Relaxed surfaces of HgZn4Pt5 (P4/m)

Miller indices refer to the conventional cell with roughly a = 6.5 Å, c = 3.5 Å. A slab's termination, or an adsorbate's site, needn't be the most stable one. Unless it was free, the lattice is the bulk crystal's, which may come from another functional.

A (211) slab (5 Hg, 25 Pt and 20 Zn atoms), relaxed in r2SCAN:
50
Lattice="7.3848 0 0 -3.4393 8.9891 0 0 0 23.3294" pbc="T T F"
Hg 2.141 6.586 6.761
Pt 5.392 0.403 7.236
Zn 2.764 1.168 7.166
Zn 5.051 2.995 7.151
Zn -0.097 4.752 7.17
Pt -0.537 7.442 7.235
Zn -2.975 8.371 7.152
Pt 0.202 2.128 7.307
Pt 2.471 3.821 7.315
Pt 4.751 5.611 7.317
Pt 1.295 0.539 9.388
Zn 6.216 1.504 9.437
Pt 3.72 2.451 9.405
Zn 1.082 3.29 9.438
Zn 3.351 5.083 9.429
Pt 0.812 5.899 9.444
Zn -1.78 6.856 9.445
Hg 0.506 8.666 9.432
Pt -1.455 4.198 9.456
Pt 3.114 7.699 9.461
Pt -0.402 2.751 11.607
Pt 1.985 4.622 11.624
Zn -0.622 5.454 11.643
Zn 7.318 0.02 11.654
Pt 4.854 0.946 11.722
Hg 2.226 1.848 11.665
Zn 4.518 3.677 11.675
Pt 4.199 6.343 11.665
Zn 1.634 7.232 11.686
Pt -0.973 8.064 11.705
Zn 3.369 0.407 13.891
Pt 0.732 1.246 13.925
Zn 5.621 2.193 13.892
Pt 3.156 3.158 13.942
Hg 0.506 4.02 13.897
Pt 5.284 4.987 13.868
Zn 2.793 5.83 13.884
Pt 0.2 6.787 13.885
Zn -2.338 7.604 13.9
Pt 2.467 8.488 13.874
Pt 4.25 1.569 16.023
Pt 3.646 7.075 16.013
Pt -1.459 8.865 16.015
Pt -0.94 3.294 16.093
Pt 1.549 5.245 16.094
Zn 6.786 0.702 16.179
Zn 1.687 2.529 16.163
Zn 3.988 4.315 16.178
Zn 1.109 7.934 16.159
Hg -1.128 6.1 16.568

A (100) slab (4 Hg, 20 Pt and 16 Zn atoms), relaxed in r2SCAN:
40
Lattice="7.1272 0 0 3.5636 6.468 0 0 0 27.1561" pbc="T T F"
Hg 3.564 6.461 6.929
Pt 1.662 1.937 8.069
Pt 5.465 1.937 8.069
Zn 3.564 3.725 8.409
Zn 7.127 3.926 8.402
Pt 5.303 5.685 9.051
Pt 8.951 5.685 9.051
Zn 3.564 1.105 9.536
Zn 7.127 1.228 9.84
Pt 1.807 3.249 10.398
Pt 5.32 3.249 10.398
Zn 7.127 5.145 10.935
Zn 3.564 5.162 10.969
Pt 1.867 0.679 11.538
Pt 5.26 0.679 11.538
Zn 3.564 2.597 12.285
Zn 7.127 2.584 12.261
Pt 5.359 4.448 12.887
Pt 8.895 4.448 12.887
Hg 7.127 0.012 13.515
Hg 7.127 6.456 13.641
Pt 1.768 2.02 14.269
Pt 5.359 2.02 14.269
Zn 3.564 3.871 14.871
Zn 7.127 3.884 14.895
Pt 5.26 5.789 15.618
Pt 8.994 5.789 15.618
Zn 3.564 1.306 16.187
Zn 7.127 1.323 16.221
Pt 1.807 3.219 16.758
Pt 5.32 3.219 16.758
Zn 7.127 5.24 17.316
Zn 3.564 5.363 17.62
Pt 1.824 0.783 18.105
Pt 5.303 0.783 18.105
Zn 3.564 2.743 18.747
Zn 7.127 2.542 18.754
Pt 5.465 4.531 19.087
Pt 8.79 4.531 19.087
Hg 3.564 0.007 20.227

A (120) slab (8 Hg, 40 Pt and 32 Zn atoms), relaxed in r2SCAN:
80
Lattice="7.1272 0 0 0 14.463 0 0 0 25.7904" pbc="T T F"
Pt 1.782 10.305 7.433
Zn 0.102 12.356 7.457
Zn 3.462 12.356 7.457
Pt 1.782 14.338 7.924
Zn 3.61 1.748 8.041
Zn 7.08 1.748 8.041
Hg 0.063 5.763 8.024
Hg 3.501 5.763 8.024
Pt 5.345 14.103 7.986
Pt 1.782 3.619 8.481
Pt 5.345 3.671 8.501
Pt 1.782 7.847 8.901
Zn 3.709 9.588 8.898
Zn 6.981 9.588 8.898
Pt 5.345 7.584 8.984
Pt 5.345 11.561 9.027
Pt 1.782 11.97 9.426
Zn 0 13.941 9.806
Zn 3.564 13.941 9.806
Pt 1.782 1.484 10.133
Pt 5.345 1.459 10.087
Zn 3.571 3.511 10.376
Zn 7.12 3.511 10.376
Pt 1.782 5.522 10.615
Pt 5.345 5.465 10.727
Zn 0.041 7.469 10.862
Zn 3.523 7.469 10.862
Pt 5.345 9.371 11.056
Pt 1.782 9.477 11.17
Hg 3.656 11.534 11.337
Hg 7.035 11.534 11.337
Pt 1.782 13.632 11.731
Pt 5.345 13.711 11.782
Zn 0.008 1.181 12.061
Zn 3.556 1.181 12.061
Pt 1.782 3.25 12.28
Pt 5.345 3.178 12.315
Zn 0.015 5.242 12.637
Zn 3.549 5.242 12.637
Pt 1.782 7.224 12.883
Pt 5.345 7.239 12.907
Zn 3.579 9.221 13.153
Zn 7.112 9.221 13.153
Pt 5.345 11.213 13.51
Pt 1.782 11.285 13.475
Zn 3.572 13.282 13.729
Zn 7.119 13.282 13.729
Pt 1.782 0.752 14.008
Pt 5.345 0.831 14.059
Hg 0.092 2.929 14.453
Hg 3.471 2.929 14.453
Pt 5.345 4.986 14.62
Pt 1.782 5.092 14.735
Zn 3.604 6.994 14.928
Zn 7.086 6.994 14.928
Pt 1.782 8.998 15.064
Pt 5.345 8.941 15.175
Zn 0.007 10.952 15.414
Zn 3.556 10.952 15.414
Pt 1.782 13.004 15.704
Pt 5.345 12.979 15.657
Zn 0 0.522 15.984
Zn 3.563 0.522 15.984
Pt 5.345 2.493 16.364
Pt 1.782 2.902 16.763
Pt 1.782 6.879 16.806
Zn 0.146 4.875 16.893
Zn 3.418 4.875 16.893
Pt 5.345 6.616 16.889
Pt 1.782 10.792 17.289
Pt 5.345 10.844 17.309
Zn 0.047 12.715 17.75
Zn 3.517 12.715 17.75
Pt 1.782 0.36 17.804
Hg 3.626 8.7 17.766
Hg 7.064 8.7 17.766
Pt 5.345 0.125 17.866
Zn 3.665 2.107 18.334
Zn 7.026 2.107 18.334
Pt 5.345 4.158 18.357

A (111) slab (8 Hg, 40 Pt and 32 Zn atoms), relaxed in r2SCAN:
80
Lattice="7.3848 0 0 -3.4393 14.3635 0 0 0 25.4641" pbc="T T F"
Pt -1.61 13.092 7.51
Zn 4.652 6.773 7.607
Zn 3.308 13.84 7.56
Pt 4.207 0.172 7.93
Hg 2.127 10.212 7.898
Zn 1.579 1.153 8.025
Hg 3.826 2.869 8.026
Zn -0.183 8.371 8.049
Pt 2.295 7.536 8.055
Pt 6.443 1.868 8.429
Pt 4.739 9.139 8.385
Pt -0.478 10.848 8.696
Pt 1.208 3.535 8.88
Zn 6.107 4.375 9.059
Zn 4.418 11.631 9.066
Pt 3.618 5.284 9.306
Pt 2.001 12.524 9.33
Zn 0.994 6.021 9.551
Pt -1.434 6.91 9.838
Zn -0.616 13.333 9.778
Pt -3.18 14.182 10.062
Zn 5.063 0.674 10.286
Zn 3.406 7.844 10.269
Pt 0.821 8.573 10.452
Pt 2.525 1.431 10.59
Zn -1.715 9.538 10.74
Zn -0.073 2.335 10.833
Pt 3.152 10.353 11.02
Pt 4.813 3.16 11.108
Hg 0.533 11.224 11.257
Hg 2.233 4.075 11.361
Pt -0.433 4.923 11.541
Pt -2.127 12.107 11.605
Zn 4.51 5.788 11.862
Zn 2.791 12.973 11.911
Pt 1.997 6.702 12.151
Pt 0.268 13.863 12.216
Zn -0.621 7.492 12.368
Zn 1.081 0.308 12.507
Pt 4.232 8.335 12.68
Pt 5.884 1.161 12.784
Zn 1.651 9.187 12.957
Zn 3.353 2.003 13.097
Pt -0.975 9.996 13.248
Pt 0.735 2.793 13.313
Zn 5.606 3.707 13.602
Zn 3.887 10.886 13.553
Pt 3.165 4.572 13.923
Pt 1.42 11.752 13.859
Hg 0.5 5.42 14.103
Hg -1.24 12.635 14.207
Pt 5.304 6.336 14.356
Pt 3.526 13.506 14.444
Zn 2.805 7.16 14.632
Zn 1.008 14.321 14.724
Pt 0.208 8.064 14.874
Pt 1.911 0.923 15.012
Zn 6.711 1.651 15.195
Zn 5.053 8.822 15.178
Pt 2.473 9.677 15.402
Pt 4.166 2.586 15.626
Zn -0.091 10.526 15.686
Zn 1.738 3.475 15.914
Pt -2.709 11.335 16.134
Pt -0.886 4.211 16.158
Zn 4.01 5.12 16.405
Zn 2.259 12.228 16.398
Pt 1.524 5.96 16.584
Pt -0.229 13.011 16.769
Pt 3.674 7.627 17.035
Pt 5.378 0.357 17.079
Zn 2.915 1.124 17.416
Pt 0.437 1.959 17.409
Hg -1.094 6.627 17.438
Zn 1.154 8.342 17.439
Pt -1.474 9.323 17.534
Hg -2.834 13.647 17.566
Zn 5.465 2.722 17.857
Zn 3.37 10.019 17.904
Pt 0.902 10.767 17.954
